Relaxed structures: Fm-3m TiN(100) on Pnma PtGe(001)

7 cells of TiN(100) on 3 of PtGe(001), with [01-3] along [1-10]; the film is strained by +4.4% and −2.0% in the plane and −0.3% along its normal. The learned potential PET-MAD placed the film on the substrate, for up to three pairs of terminations. DFT then relaxed up to 6 Å on each side of the interface, with the rest of the substrate held and the rest of the film rigid, and the same atoms of each slab alone.

The interface (24 Ge, 42 N, 24 Pt and 42 Ti atoms), relaxed in r2SCAN+rVV10:
132
Lattice="3.7128 5.7568 0 -7.4256 5.7568 0 0 0 38.4" pbc="T T F"
Ge -2.784 4.033 7.46
Ge 0.929 4.033 7.46
Ge -2.784 9.79 7.46
Pt -4.644 5.697 8.199
Pt -0.931 5.697 8.199
Pt 2.782 5.697 8.199
Pt -0.934 2.88 8.712
Pt -4.647 8.637 8.712
Pt -0.934 8.637 8.712
Ge -6.498 6.912 9.308
Ge -2.785 6.912 9.308
Ge 0.927 6.912 9.308
Ge -4.641 4.653 10.471
Ge -0.929 4.653 10.471
Ge 2.784 4.653 10.471
Pt -2.788 2.902 11.111
Pt 0.925 2.902 11.111
Pt -2.788 8.659 11.111
Pt -6.498 5.784 11.767
Pt -2.785 5.784 11.767
Pt 0.927 5.784 11.767
Ge -0.928 1.809 12.416
Ge -4.641 7.566 12.416
Ge -0.928 7.565 12.416
Ge -2.812 3.988 13.482
Ge 0.908 3.991 13.491
Ge -2.81 9.74 13.487
Pt 2.77 5.777 14.136
Pt -4.624 5.79 14.174
Pt -0.936 5.791 14.193
Pt -0.96 2.931 14.802
Pt -4.676 8.649 14.805
Pt -0.969 8.657 14.805
Ge -6.527 6.875 15.41
Ge -2.785 6.872 15.521
Ge 0.934 6.86 15.493
Ge 2.863 4.591 16.596
Ge -4.643 4.692 16.561
Ge -0.949 4.666 16.611
Pt -2.841 3.051 17.093
Pt 0.893 2.85 17.208
Pt -2.73 8.652 17.274
Pt -6.441 5.78 17.734
Pt 0.969 5.629 17.784
Pt -2.795 5.843 17.905
Ge -1.059 1.811 18.204
Ge -0.669 7.384 18.393
Ge -4.644 7.606 18.395
N -4.512 8.02 20.345
N -1.288 3.132 20.405
Ti -3.336 3.54 20.443
N 1.366 4.716 20.423
Ti -0.77 5.143 20.428
N -2.893 5.544 20.377
N -0.205 7.229 20.397
Ti -2.391 7.66 20.446
N -1.817 9.67 20.436
N 0.295 0.603 20.464
Ti 0.784 2.731 20.468
Ti -5.074 5.866 20.469
Ti 1.911 6.7 20.503
Ti -3.907 10.108 20.465
Ti 0.298 0.613 22.531
N 0.822 2.672 22.485
Ti -1.285 3.084 22.495
N -3.412 3.499 22.472
Ti 1.338 4.727 22.525
N -0.767 5.155 22.467
Ti -2.881 5.555 22.509
N -5.012 5.959 22.492
N 1.88 6.788 22.525
Ti -0.261 7.217 22.48
N -2.364 7.612 22.48
Ti -4.49 8.006 22.482
Ti -1.828 9.666 22.527
N -3.952 10.072 22.475
N 0.296 0.623 24.629
Ti 0.823 2.68 24.576
N -1.296 3.091 24.616
Ti -3.411 3.495 24.58
N 1.352 4.729 24.623
Ti -0.769 5.155 24.588
N -2.889 5.555 24.61
Ti -5.012 5.96 24.584
Ti 1.889 6.779 24.592
N -0.237 7.199 24.604
Ti -2.362 7.615 24.577
N -4.481 8.018 24.604
N -1.823 9.664 24.625
Ti -3.952 10.076 24.582
Ti 0.294 0.62 26.712
N 0.827 2.676 26.686
Ti -1.297 3.087 26.712
N -3.416 3.498 26.686
Ti 1.355 4.732 26.712
N -0.764 5.143 26.686
Ti -2.889 5.554 26.712
N -5.007 5.965 26.686
N 1.888 6.788 26.686
Ti -0.237 7.199 26.712
N -2.355 7.61 26.686
Ti -4.48 8.021 26.712
Ti -1.828 9.666 26.712
N -3.946 10.077 26.686
N 0.296 0.618 28.804
Ti 0.825 2.673 28.786
N -1.295 3.085 28.804
Ti -3.418 3.496 28.786
N 1.357 4.73 28.804
Ti -0.766 5.141 28.786
N -2.886 5.553 28.804
Ti -5.009 5.963 28.786
Ti 1.886 6.786 28.786
N -0.234 7.197 28.804
Ti -2.357 7.608 28.786
N -4.477 8.02 28.804
N -1.825 9.665 28.804
Ti -3.948 10.075 28.786
Ti 0.297 0.617 30.773
Ti -1.294 3.084 30.773
Ti 1.357 4.729 30.773
Ti -2.886 5.551 30.773
Ti -0.234 7.196 30.773
Ti -4.477 8.019 30.773
Ti -1.825 9.664 30.773
N 0.829 2.676 30.941
N -3.414 3.498 30.941
N -0.762 5.143 30.941
N -5.005 5.965 30.941
N 1.89 6.788 30.941
N -2.353 7.61 30.941
N -3.945 10.077 30.941

The strained slab of Fm-3m TiN(100) alone (42 N and 42 Ti atoms), relaxed in r2SCAN+rVV10:
84
Lattice="3.7128 5.7568 0 -7.4256 5.7568 0 0 0 24" pbc="T T F"
N 0.284 0.595 6.711
N -1.307 3.062 6.711
N 1.345 4.707 6.711
N -2.898 5.529 6.711
N -0.246 7.174 6.711
N -4.489 7.996 6.711
N -1.837 9.641 6.711
Ti 0.815 2.651 6.873
Ti -3.428 3.473 6.873
Ti -0.776 5.118 6.874
Ti -5.02 5.94 6.873
Ti 1.876 6.763 6.874
Ti -2.368 7.585 6.873
Ti -3.959 10.052 6.873
N 0.815 2.651 8.839
N -3.428 3.474 8.839
N -0.776 5.118 8.839
N -5.019 5.941 8.839
N 1.876 6.763 8.839
N -2.367 7.586 8.839
N -3.958 10.053 8.839
Ti 0.285 0.595 8.874
Ti -1.306 3.062 8.874
Ti 1.346 4.707 8.874
Ti -2.898 5.53 8.874
Ti -0.246 7.175 8.874
Ti -4.489 7.997 8.874
Ti -1.837 9.642 8.874
Ti 0.815 2.651 10.926
Ti -3.428 3.474 10.926
Ti -0.776 5.119 10.926
Ti -5.019 5.941 10.926
Ti 1.876 6.763 10.926
Ti -2.367 7.586 10.926
Ti -3.958 10.053 10.926
N 0.285 0.596 10.977
N -1.306 3.063 10.977
N 1.345 4.707 10.977
N -2.898 5.53 10.977
N -0.245 7.175 10.977
N -4.488 7.997 10.977
N -1.837 9.642 10.977
N 0.817 2.652 13.039
N -3.426 3.474 13.039
N -0.774 5.119 13.039
N -5.017 5.942 13.039
N 1.878 6.764 13.039
N -2.365 7.586 13.039
N -3.957 10.054 13.039
Ti 0.283 0.596 13.065
Ti -1.308 3.063 13.065
Ti 1.344 4.708 13.065
Ti -2.899 5.53 13.065
Ti -0.247 7.175 13.065
Ti -4.49 7.998 13.065
Ti -1.838 9.643 13.065
Ti 0.815 2.65 15.139
Ti -3.428 3.472 15.139
Ti -0.776 5.117 15.139
Ti -5.019 5.939 15.139
Ti 1.876 6.762 15.139
Ti -2.368 7.584 15.139
Ti -3.959 10.052 15.139
N 0.286 0.594 15.158
N -1.305 3.062 15.158
N 1.347 4.706 15.158
N -2.897 5.529 15.158
N -0.245 7.174 15.158
N -4.488 7.996 15.158
N -1.836 9.641 15.158
Ti 0.286 0.593 17.127
Ti -1.305 3.061 17.127
Ti 1.347 4.705 17.127
Ti -2.896 5.528 17.127
Ti -0.244 7.173 17.127
Ti -4.487 7.995 17.127
Ti -1.835 9.64 17.127
N 0.819 2.652 17.294
N -3.425 3.474 17.294
N -0.773 5.119 17.294
N -5.016 5.942 17.294
N 1.879 6.764 17.294
N -2.364 7.586 17.294
N -3.955 10.054 17.294
